Relaxed structures: P-3m1 Ni2In3(0001) on Fd-3m HfMo2(100)

5 cells of Ni2In3(0001) on 3 of HfMo2(100), with [1-100] along [001]; the film is strained by +3.3% and −0.6% in the plane and −0.4% along its normal. The learned potential PET-MAD placed the film on the substrate, for up to three pairs of terminations. DFT then relaxed up to 6 Å on each side of the interface, with the rest of the substrate held and the rest of the film rigid, and the same atoms of each slab alone.

The interface (21 Hf, 45 In, 42 Mo and 30 Ni atoms), relaxed in r2SCAN+rVV10:
138
Lattice="5.3282 5.3282 0 -10.6565 5.3282 0 0 0 40.96" pbc="T T F"
Hf -5.304 2.668 6.805
Hf 0.024 2.668 6.805
Hf -5.304 7.996 6.805
Mo -7.994 6.585 7.548
Mo -2.666 6.585 7.548
Mo 2.662 6.585 7.548
Mo -7.985 4.07 7.55
Mo -2.657 4.07 7.55
Mo 2.671 4.07 7.55
Hf -10.647 5.331 8.473
Hf -5.319 5.331 8.473
Hf 0.009 5.331 8.473
Mo -3.992 2.664 9.393
Mo -1.323 2.664 9.387
Mo 1.336 2.664 9.393
Mo -6.651 7.992 9.387
Mo -3.992 7.993 9.393
Mo -1.323 7.992 9.387
Hf -7.989 5.329 10.31
Hf -2.661 5.329 10.31
Hf 2.667 5.329 10.31
Mo 0.001 1.327 11.248
Mo -5.327 3.995 11.247
Mo 0.001 3.995 11.247
Mo -5.327 6.656 11.248
Mo 0.001 6.656 11.248
Mo -5.327 9.323 11.247
Hf -2.664 2.664 12.182
Hf 2.664 2.664 12.182
Hf -2.664 7.992 12.182
Mo -9.324 5.328 13.124
Mo -6.66 5.328 13.124
Mo -3.996 5.328 13.124
Mo -1.332 5.328 13.124
Mo 1.332 5.328 13.124
Mo 3.996 5.328 13.124
Hf -5.333 2.666 14.083
Hf -0.006 2.664 14.054
Hf -5.306 7.987 14.058
Mo -2.674 1.341 14.991
Mo -7.968 3.989 15.021
Mo -2.683 4.009 15.019
Mo 2.661 4.006 14.984
Mo -7.977 6.645 14.998
Mo -2.658 6.653 15.018
Hf -10.636 5.334 15.936
Hf -5.309 5.32 15.988
Hf -0.019 5.333 15.96
Mo 1.328 2.653 16.832
Mo -6.619 7.996 16.811
Mo -4.039 2.667 16.931
Mo -1.37 2.661 16.864
Mo -3.951 7.998 16.9
Mo -1.299 8 16.948
Hf 2.671 5.339 17.713
Hf -7.926 5.323 17.814
Hf -2.686 5.314 17.852
Mo -0.035 1.341 18.715
Mo -0.169 3.978 18.717
Mo -5.293 9.4 18.67
Mo -0.01 6.543 18.765
Mo -5.203 6.62 18.757
Mo -5.295 4.133 18.985
In -7.9 7.988 19.32
In -2.774 2.706 19.623
In -2.54 7.897 19.633
In 1.628 4.992 20.475
Ni 4.178 5.386 20.456
Ni -6.666 6.046 20.484
In -9.044 5.304 20.671
Ni -4 5.878 20.899
Ni -0.485 2.61 21.025
In -1.461 5.224 21.235
Ni 0.335 7.279 21.151
In -5.164 8.243 21.461
In -5.787 4.218 21.988
In 1.726 2.307 22.36
In 2.827 6.54 22.434
Ni -2.19 7.587 22.39
Ni -3.261 3.686 22.535
Ni -0.034 0.317 22.665
Ni 0.807 4.769 22.778
Ni -6.559 6.613 22.811
In -3.945 6.064 23.641
In 3.657 3.876 23.744
In -8.317 4.787 23.679
In -0.858 3.069 23.751
In 0.139 7.101 23.755
In -0.049 0.394 25.292
In -3.246 3.591 25.292
In 1.016 4.657 25.292
In -6.443 6.788 25.292
In -2.181 7.854 25.292
Ni -0.761 2.877 26.415
Ni 3.502 3.943 26.415
Ni -8.22 5.008 26.415
Ni -3.958 6.074 26.415
Ni 0.305 7.14 26.415
In 1.714 2.155 27.149
In -5.745 4.287 27.149
In -1.483 5.353 27.149
In 2.78 6.418 27.149
In -4.679 8.549 27.149
Ni -0.072 0.369 27.887
Ni -3.269 3.566 27.887
Ni 0.994 4.632 27.887
Ni -6.466 6.763 27.887
Ni -2.203 7.829 27.887
In -0.786 2.854 29.009
In 3.476 3.92 29.009
In -8.246 4.986 29.009
In -3.983 6.051 29.009
In 0.279 7.117 29.009
In -0.038 0.403 30.542
In -3.235 3.6 30.542
In 1.027 4.666 30.542
In -6.432 6.797 30.542
In -2.17 7.863 30.542
Ni -0.748 2.884 31.585
Ni 3.515 3.949 31.585
Ni -8.207 5.015 31.585
Ni -3.945 6.08 31.585
Ni 0.318 7.146 31.585
In 1.728 2.162 32.439
In -5.731 4.293 32.439
In -1.469 5.359 32.439
In 2.794 6.424 32.439
In -4.666 8.556 32.439
Ni -0.06 0.37 33.128
Ni -3.257 3.567 33.128
Ni 1.005 4.633 33.128
Ni -6.454 6.764 33.128
Ni -2.192 7.829 33.128
In -0.75 2.876 34.212
In 3.512 3.942 34.212
In -8.21 5.007 34.212
In -3.947 6.073 34.212
In 0.315 7.139 34.212

The strained slab of P-3m1 Ni2In3(0001) alone (45 In and 30 Ni atoms), relaxed in r2SCAN+rVV10:
75
Lattice="5.3282 5.3282 0 -10.6565 5.3282 0 0 0 28" pbc="T T F"
In -0.086 0.393 6.915
In -3.283 3.59 6.915
In 0.98 4.655 6.915
In -6.48 6.787 6.915
In -2.217 7.852 6.915
Ni -0.78 2.895 7.982
Ni 3.482 3.961 7.982
Ni -8.24 5.027 7.982
Ni -3.977 6.092 7.982
Ni 0.285 7.158 7.982
In 1.689 2.171 8.683
In -5.77 4.302 8.683
In -1.507 5.368 8.683
In 2.755 6.434 8.683
In -4.705 8.565 8.683
Ni -0.097 0.387 9.55
Ni -3.293 3.584 9.55
Ni 0.969 4.649 9.55
Ni -6.49 6.78 9.55
Ni -2.228 7.846 9.55
In -0.807 2.867 10.585
In 3.455 3.933 10.585
In -8.267 4.998 10.585
In -4.004 6.064 10.585
In 0.258 7.13 10.585
In -0.065 0.421 12.141
In -3.262 3.617 12.141
In 1 4.683 12.141
In -6.459 6.814 12.141
In -2.197 7.88 12.141
Ni -0.777 2.903 13.264
Ni 3.486 3.969 13.264
Ni -8.236 5.035 13.264
Ni -3.974 6.1 13.264
Ni 0.289 7.166 13.264
In 1.698 2.182 13.998
In -5.761 4.313 13.998
In -1.499 5.379 13.998
In 2.764 6.444 13.998
In -4.695 8.576 13.998
Ni -0.088 0.396 14.736
Ni -3.285 3.592 14.736
Ni 0.978 4.658 14.736
Ni -6.482 6.789 14.736
Ni -2.219 7.855 14.736
In -0.802 2.881 15.859
In 3.46 3.946 15.859
In -8.262 5.012 15.859
In -3.999 6.077 15.859
In 0.263 7.143 15.859
In -0.054 0.429 17.391
In -3.251 3.626 17.391
In 1.011 4.692 17.391
In -6.448 6.823 17.391
In -2.186 7.889 17.391
Ni -0.764 2.91 18.435
Ni 3.499 3.975 18.435
Ni -8.223 5.041 18.435
Ni -3.961 6.107 18.435
Ni 0.302 7.172 18.435
In 1.712 2.188 19.289
In -5.747 4.319 19.289
In -1.485 5.385 19.289
In 2.778 6.45 19.289
In -4.682 8.582 19.289
Ni -0.076 0.396 19.978
Ni -3.273 3.593 19.978
Ni 0.989 4.659 19.978
Ni -6.47 6.79 19.978
Ni -2.208 7.856 19.978
In -0.766 2.902 21.061
In 3.496 3.968 21.061
In -8.226 5.034 21.061
In -3.963 6.099 21.061
In 0.299 7.165 21.061

The interface (21 Hf, 45 In, 42 Mo and 30 Ni atoms), relaxed in r2SCAN+rVV10:
138
Lattice="5.3282 5.3282 0 -10.6565 5.3282 0 0 0 40.96" pbc="T T F"
Mo -7.984 4.164 6.75
Mo -2.656 4.164 6.75
Mo 2.672 4.164 6.75
Mo -7.984 6.458 6.771
Mo -2.656 6.458 6.771
Mo 2.673 6.458 6.771
Hf -10.646 5.33 7.625
Hf -5.318 5.33 7.625
Hf 0.011 5.33 7.625
Mo -3.995 2.67 8.481
Mo -1.319 2.666 8.483
Mo 1.333 2.67 8.481
Mo -6.647 7.994 8.483
Mo -3.995 7.999 8.481
Mo -1.319 7.994 8.483
Hf -7.987 5.327 9.467
Hf -2.658 5.327 9.467
Hf 2.67 5.327 9.467
Mo 0.003 1.328 10.359
Mo -5.325 3.996 10.365
Mo 0.003 3.996 10.365
Mo -5.325 6.657 10.359
Mo 0.003 6.657 10.359
Mo -5.325 9.324 10.365
Hf -2.664 2.665 11.308
Hf 2.665 2.665 11.308
Hf -2.664 7.994 11.308
Mo -9.324 5.328 12.244
Mo -6.66 5.328 12.244
Mo -3.996 5.328 12.244
Mo -1.332 5.328 12.244
Mo 1.332 5.328 12.244
Mo 3.996 5.328 12.244
Hf -5.328 2.664 13.186
Hf 0 2.664 13.186
Hf -5.328 7.992 13.186
Mo -7.981 3.996 14.123
Mo -2.668 3.985 14.122
Mo 2.673 3.998 14.136
Mo -7.993 6.67 14.119
Mo -2.663 6.653 14.115
Mo 2.662 6.658 14.12
Hf 0.009 0.021 15.059
Hf -5.324 5.308 15.052
Hf 0.008 5.329 15.094
Mo -3.99 2.635 16.048
Mo -1.323 2.672 16.01
Mo 1.359 2.707 16.019
Mo -6.629 7.984 16.03
Mo -4.012 7.982 15.987
Mo -1.325 7.973 16.008
Hf -7.954 5.333 16.877
Hf -2.646 5.29 16.852
Hf 2.669 5.333 16.918
Mo -5.354 6.445 17.83
Mo -5.283 9.447 17.841
Mo 0.07 1.403 17.869
Mo -5.257 4.026 17.907
Mo 0.015 4.091 17.957
Mo -0.023 6.698 18.019
Hf -2.821 7.938 18.576
Hf -7.873 8.107 18.723
Hf -2.523 2.495 18.753
Ni 4.016 5.418 19.542
In -2.141 5.18 19.861
In -9.076 5.548 19.854
Ni 0.484 2.664 20.074
In 1.495 5.307 20.063
In -5.255 7.919 20.286
In -6.151 3.477 20.389
Ni -3.738 2.724 21.1
Ni -6.993 6.092 21.295
Ni -2.776 7.196 21.333
In -1.319 1.955 21.752
In 2.85 3.225 21.881
In -4.517 5.3 21.969
In -0.35 6.355 22.182
In -3.448 9.495 22.319
Ni 1.159 1.341 22.599
Ni -2.127 4.489 22.603
Ni 2.147 5.672 22.685
Ni -5.281 7.697 22.815
Ni -6.291 3.533 22.87
In 0.372 3.749 23.66
In 4.619 4.931 23.707
In -3.787 2.775 23.805
In -7.037 6.016 23.872
In -2.803 6.977 23.9
In 1.153 1.379 25.358
In -6.306 3.511 25.358
In -2.043 4.577 25.358
In 2.219 5.642 25.358
In -5.24 7.773 25.358
Ni -3.821 2.797 26.481
Ni 0.442 3.862 26.481
Ni 4.704 4.928 26.481
Ni -7.018 5.994 26.481
Ni -2.755 7.059 26.481
In -1.345 2.075 27.215
In 2.917 3.141 27.215
In -4.542 5.272 27.215
In -0.28 6.338 27.215
In -3.477 9.535 27.215
Ni 1.131 1.355 27.953
Ni -6.328 3.486 27.953
Ni -2.066 4.551 27.953
Ni 2.197 5.617 27.953
Ni -5.263 7.748 27.953
In -3.846 2.774 29.076
In 0.417 3.84 29.076
In 4.679 4.905 29.076
In -7.043 5.971 29.076
In -2.78 7.037 29.076
In 1.164 1.388 30.608
In -6.295 3.52 30.608
In -2.032 4.585 30.608
In 2.23 5.651 30.608
In -5.229 7.782 30.608
Ni -3.808 2.803 31.652
Ni 0.455 3.869 31.652
Ni 4.718 4.934 31.652
Ni -7.005 6 31.652
Ni -2.742 7.066 31.652
In -1.332 2.081 32.505
In 2.931 3.147 32.505
In -4.528 5.278 32.505
In -0.266 6.344 32.505
In -3.463 9.541 32.505
Ni 1.142 1.355 33.194
Ni -6.317 3.486 33.194
Ni -2.054 4.552 33.194
Ni 2.208 5.618 33.194
Ni -5.251 7.749 33.194
In -3.81 2.796 34.278
In 0.452 3.861 34.278
In 4.715 4.927 34.278
In -7.007 5.993 34.278
In -2.745 7.058 34.278

The interface (21 Hf, 45 In, 42 Mo and 30 Ni atoms), relaxed in r2SCAN+rVV10:
138
Lattice="5.3282 5.3282 0 -10.6565 5.3282 0 0 0 40.96" pbc="T T F"
Mo -2.67 1.357 6.652
Mo -7.998 6.685 6.652
Mo -2.67 6.685 6.652
Hf 0.003 0.067 7.422
Hf -5.325 5.395 7.422
Hf 0.003 5.395 7.422
Mo -1.339 2.65 8.162
Mo -3.985 2.651 8.166
Mo 1.343 2.651 8.166
Mo -6.667 7.978 8.162
Mo -3.985 7.979 8.166
Mo -1.339 7.978 8.162
Hf -7.989 5.337 9.134
Hf -2.661 5.337 9.134
Hf 2.667 5.337 9.134
Mo -5.326 3.992 10.023
Mo 0.002 3.992 10.023
Mo -5.326 9.32 10.023
Mo 0.002 1.338 10.095
Mo -5.327 6.666 10.095
Mo 0.002 6.666 10.095
Hf -2.665 2.675 11.003
Hf 2.663 2.676 11.003
Hf -2.665 8.004 11.003
Mo -9.324 5.328 11.93
Mo -6.66 5.328 11.93
Mo -3.996 5.328 11.93
Mo -1.332 5.328 11.93
Mo 1.332 5.328 11.93
Mo 3.996 5.328 11.93
Hf -5.328 2.664 12.872
Hf 0 2.664 12.872
Hf -5.328 7.992 12.872
Mo -2.674 1.343 13.838
Mo -2.675 3.992 13.836
Mo 2.649 4.008 13.808
Mo -2.661 6.637 13.829
Mo -7.991 6.657 13.809
Mo -2.658 9.314 13.8
Hf -0.016 0.009 14.732
Hf -5.34 5.3 14.749
Hf -0.028 5.326 14.783
Mo -4.005 7.975 15.627
Mo -4.033 2.667 15.72
Mo 1.317 2.681 15.654
Mo -6.667 7.991 15.686
Mo -1.341 7.97 15.743
Mo -1.362 2.675 15.76
Hf -8.036 5.313 16.578
Hf 2.604 5.347 16.607
Hf -2.75 5.305 16.689
Mo 0.033 1.365 17.526
Mo -5.315 9.343 17.489
Mo -0.07 4.01 17.641
Mo -5.41 6.648 17.557
Mo -0.06 6.633 17.63
Mo -5.405 4.013 17.671
Hf -7.982 7.964 18.381
Hf -2.821 7.955 18.396
Hf -2.879 2.706 18.587
Mo -9.226 5.312 19.315
Mo 1.132 5.414 19.417
In 3.788 5.379 19.357
Mo -4.28 5.492 19.381
In -1.663 5.376 19.826
In -5.408 8.154 20.147
In 0.396 2.518 20.173
In -6.682 4.408 20.24
Ni -7.689 6.854 20.998
Ni -4.014 3.7 21.155
Ni -2.997 7.755 21.194
Ni -0.621 0.505 21.577
Ni 0.127 4.673 21.573
In -0.438 7.172 21.831
In 2.663 4.029 21.856
In -1.755 2.863 22.102
In -9.027 4.908 22.238
In -4.855 6.051 22.219
Ni -2.327 5.393 22.687
Ni 0.871 2.209 22.792
Ni -6.576 4.171 22.841
Ni 1.872 6.387 22.774
Ni -5.614 8.556 22.785
In -7.349 6.822 23.832
In -4.147 3.533 23.882
In -3.025 7.768 23.884
In 0.112 4.635 24.005
In 4.32 5.67 23.991
In 0.855 2.173 25.436
In -6.605 4.304 25.436
In -2.342 5.37 25.436
In 1.92 6.436 25.436
In -5.539 8.567 25.436
Ni -4.119 3.59 26.559
Ni 0.143 4.656 26.559
Ni 4.406 5.722 26.559
Ni -7.316 6.787 26.559
Ni -3.054 7.853 26.559
In -1.644 2.869 27.294
In 2.619 3.935 27.294
In -9.104 5 27.294
In -4.841 6.066 27.294
In -0.578 7.131 27.294
Ni 0.832 2.148 28.031
Ni -6.627 4.279 28.031
Ni -2.365 5.345 28.031
Ni 1.898 6.411 28.031
Ni -5.562 8.542 28.031
In -4.145 3.568 29.154
In 0.118 4.633 29.154
In 4.38 5.699 29.154
In -7.342 6.765 29.154
In -3.079 7.83 29.154
In 0.866 2.182 30.687
In -6.594 4.313 30.687
In -2.331 5.379 30.687
In 1.931 6.445 30.687
In -5.528 8.576 30.687
Ni -4.106 3.597 31.73
Ni 0.156 4.662 31.73
Ni 4.419 5.728 31.73
Ni -7.303 6.794 31.73
Ni -3.041 7.859 31.73
In -1.63 2.875 32.584
In 2.632 3.941 32.584
In -9.09 5.006 32.584
In -4.827 6.072 32.584
In -0.565 7.138 32.584
Ni 0.844 2.149 33.273
Ni -6.616 4.28 33.273
Ni -2.353 5.346 33.273
Ni 1.909 6.411 33.273
Ni -5.55 8.543 33.273
In -4.109 3.589 34.356
In 0.154 4.655 34.356
In 4.416 5.721 34.356
In -7.306 6.786 34.356
In -3.043 7.852 34.356
